Relaxed structures: K2BaTa3O9

One point defect at a time was put into K2BaTa3O9: K vacancy; Ba interstitial. The perfect cell has 30 atoms. Its lattice was held, and the atoms relaxed.

K2BaTa3O9 (P-3m1), relaxed in r2SCAN:
{"group": "P-3m1", "cell": {"a": 5.692, "c": 6.978}, "sites": [["Ba", "1a", 0, 0, 0], ["K", "2d", "1/3", "2/3", 0.3364], ["O", "3e", 0, 0.5, 0], ["O", "6i", 0.1656, 0.3312, 0.6686], ["Ta", "1b", 0, 0, 0.5], ["Ta", "2d", "1/3", "2/3", 0.8294]]}

K2BaTa3O9 (P-3m1), relaxed in PBEsol:
{"group": "P-3m1", "cell": {"a": 5.677, "c": 6.959}, "sites": [["Ba", "1a", 0, 0, 0], ["K", "2d", "1/3", "2/3", 0.6636], ["O", "3e", 0, 0.5, 0], ["O", "6i", 0.1654, 0.3308, 0.331], ["Ta", "1b", 0, 0, 0.5], ["Ta", "2d", "1/3", "2/3", 0.1702]]}

K2BaTa3O9 (P-3m1), relaxed in r2SCAN+SOC:
{"group": "P-3m1", "cell": {"a": 5.691, "c": 6.976}, "sites": [["Ba", "1a", 0, 0, 0], ["K", "2d", "1/3", "2/3", 0.3364], ["O", "3e", 0, 0.5, 0], ["O", "6i", 0.1656, 0.3311, 0.6686], ["Ta", "1b", 0, 0, 0.5], ["Ta", "2d", "1/3", "2/3", 0.8294]]}

A neutral K vacancy in K2BaTa3O9 (P-3m1), 30-atom cell, relaxed in r2SCAN:
29
Lattice="5.6917 0 0 -2.8459 4.9292 0 0 0 13.956" pbc="T T T"
Ba 0 0 0.032
Ta 2.846 1.643 1.242
O 1.413 0.816 2.314
O 4.279 0.816 2.314
O 2.846 3.298 2.314
Ta 0 0 3.437
K 2.846 1.643 4.602
O 0 1.618 4.685
O -1.445 4.12 4.685
O 1.445 4.12 4.685
Ta 0 3.286 5.703
Ba 0 0 6.972
O 2.846 0.003 6.976
O 1.426 2.463 6.976
O 4.266 2.463 6.976
Ta 2.846 1.643 8.148
O 1.413 0.816 9.288
O 4.278 0.816 9.288
K 0 3.286 9.325
O 2.846 3.297 9.288
Ta 0 0 10.493
O 0 1.628 11.646
K 2.846 1.643 11.62
O -1.436 4.115 11.646
O 1.436 4.115 11.646
Ta 0 3.286 12.84
O 2.846 0.013 13.936
O 1.434 2.458 13.936
O 4.257 2.458 13.936

A neutral K vacancy in K2BaTa3O9 (P-3m1), 30-atom cell, relaxed in PBEsol:
29
Lattice="5.6766 0 0 -2.8383 4.916 0 0 0 13.9183" pbc="T T T"
Ba 0 0 0.034
Ta 2.838 1.639 1.231
O 1.407 0.813 2.304
O 4.269 0.813 2.304
O 2.838 3.291 2.304
Ta 0 0 3.431
K 2.838 1.639 4.586
O 0 1.61 4.676
O -1.444 4.111 4.676
O 1.444 4.111 4.676
Ta 0 3.277 5.697
Ba 0 0 6.95
O 2.838 0.001 6.957
O 1.42 2.457 6.957
O 4.256 2.457 6.957
Ta 2.838 1.639 8.125
O 1.408 0.813 9.26
O 4.269 0.813 9.26
K 0 3.277 9.299
O 2.838 3.29 9.26
Ta 0 0 10.463
O 0 1.623 11.617
K 2.838 1.639 11.591
O -1.432 4.104 11.617
O 1.432 4.104 11.617
Ta 0 3.277 12.802
O 2.838 0.015 13.899
O 1.432 2.451 13.899
O 4.245 2.451 13.899

A neutral K vacancy in K2BaTa3O9 (P-3m1), 30-atom cell, relaxed in r2SCAN+SOC:
29
Lattice="5.6907 0 0 -2.8454 4.9283 0 0 0 13.9527" pbc="T T T"
Ba 0 0 0.032
Ta 2.845 1.643 1.242
O 1.412 0.815 2.313
O 4.278 0.815 2.313
O 2.845 3.297 2.313
Ta 0 0 3.437
K 2.845 1.643 4.602
O 0 1.617 4.684
O -1.445 4.12 4.684
O 1.445 4.12 4.684
Ta 0 3.286 5.701
Ba 0 0 6.97
O 2.845 0.003 6.974
O 1.425 2.463 6.974
O 4.265 2.463 6.974
Ta 2.845 1.643 8.146
O 1.413 0.816 9.286
O 4.278 0.816 9.286
K 0 3.286 9.323
O 2.845 3.297 9.286
Ta 0 0 10.491
O 0 1.627 11.643
K 2.845 1.643 11.617
O -1.436 4.115 11.643
O 1.436 4.115 11.643
Ta 0 3.286 12.838
O 2.845 0.013 13.932
O 1.434 2.457 13.932
O 4.256 2.457 13.932

A neutral Ba interstitial in K2BaTa3O9 (P-3m1), 30-atom cell, relaxed in r2SCAN:
31
Lattice="5.6917 0 0 -2.8459 4.9292 0 0 0 13.956" pbc="T T T"
Ba 5.685 0.004 0.002
O 1.433 2.459 0.148
Ta 2.918 1.601 1.176
K -0.547 3.602 1.601
O 1.566 0.739 2.427
O 4.408 0.741 2.43
O 2.989 3.203 2.427
K 0.836 2.803 3.26
Ta -2.652 4.817 3.637
Ba 3.125 1.482 4.828
O -1.185 3.971 4.755
O 0.188 1.436 4.989
O 1.697 4.048 4.989
Ta 0.171 3.187 6.074
O -1.299 2.386 7.139
O 0.13 4.861 7.139
O 1.576 2.376 7.18
Ba -2.675 4.831 7.197
Ta 2.989 1.561 8.361
O 1.556 0.737 9.42
O 4.418 0.735 9.417
O 2.986 3.213 9.42
K 0.142 3.204 9.453
Ta -2.711 4.852 10.558
O 0.152 1.554 11.708
K 2.951 1.582 11.656
O -1.296 4.034 11.661
O 1.576 4.02 11.708
Ta 0.099 3.229 12.734
O 2.921 0.052 13.835
O 4.262 2.374 13.835

A neutral Ba interstitial in K2BaTa3O9 (P-3m1), 30-atom cell, relaxed in PBEsol:
31
Lattice="5.6766 0 0 -2.8383 4.916 0 0 0 13.9183" pbc="T T T"
Ba 5.669 0.004 0
O 1.432 2.451 0.15
Ta 2.913 1.595 1.179
K -0.549 3.594 1.601
O 1.561 0.736 2.423
O 4.394 0.74 2.425
O 2.981 3.196 2.423
K 0.837 2.794 3.252
Ta -2.649 4.807 3.628
O -1.186 3.962 4.742
Ba 3.118 1.477 4.815
O 0.183 1.431 4.974
O 1.69 4.042 4.974
Ta 0.168 3.18 6.051
O -1.298 2.38 7.113
O 0.128 4.85 7.113
O 1.571 2.37 7.154
Ba -2.667 4.817 7.177
Ta 2.98 1.557 8.329
O 1.551 0.733 9.39
O 4.407 0.733 9.387
K 0.143 3.195 9.428
O 2.979 3.206 9.39
Ta -2.703 4.838 10.53
K 2.944 1.577 11.623
O -1.292 4.023 11.632
O 0.155 1.548 11.681
O 1.575 4.008 11.681
Ta 0.101 3.219 12.709
O 2.916 0.051 13.802
O 4.252 2.365 13.802

A neutral Ba interstitial in K2BaTa3O9 (P-3m1), 30-atom cell, relaxed in r2SCAN+SOC:
31
Lattice="5.6907 0 0 -2.8454 4.9283 0 0 0 13.9527" pbc="T T T"
Ba 5.684 0.004 0.002
O 1.432 2.459 0.147
Ta 2.916 1.602 1.175
K -0.547 3.601 1.599
O 1.566 0.739 2.427
O 4.407 0.741 2.429
O 2.988 3.203 2.427
K 0.833 2.805 3.26
Ta -2.651 4.816 3.636
Ba 3.125 1.482 4.826
O -1.183 3.968 4.753
O 0.191 1.434 4.989
O 1.699 4.046 4.989
Ta 0.172 3.186 6.074
O -1.298 2.384 7.139
O 0.131 4.86 7.139
O 1.576 2.376 7.179
Ba -2.674 4.83 7.195
Ta 2.988 1.561 8.361
O 1.557 0.736 9.419
O 4.417 0.735 9.415
K 0.142 3.203 9.45
O 2.986 3.212 9.419
Ta -2.711 4.851 10.556
O 0.152 1.555 11.703
K 2.95 1.582 11.653
O -1.296 4.034 11.657
O 1.574 4.019 11.703
Ta 0.098 3.229 12.729
O 2.919 0.053 13.83
O 4.259 2.374 13.83
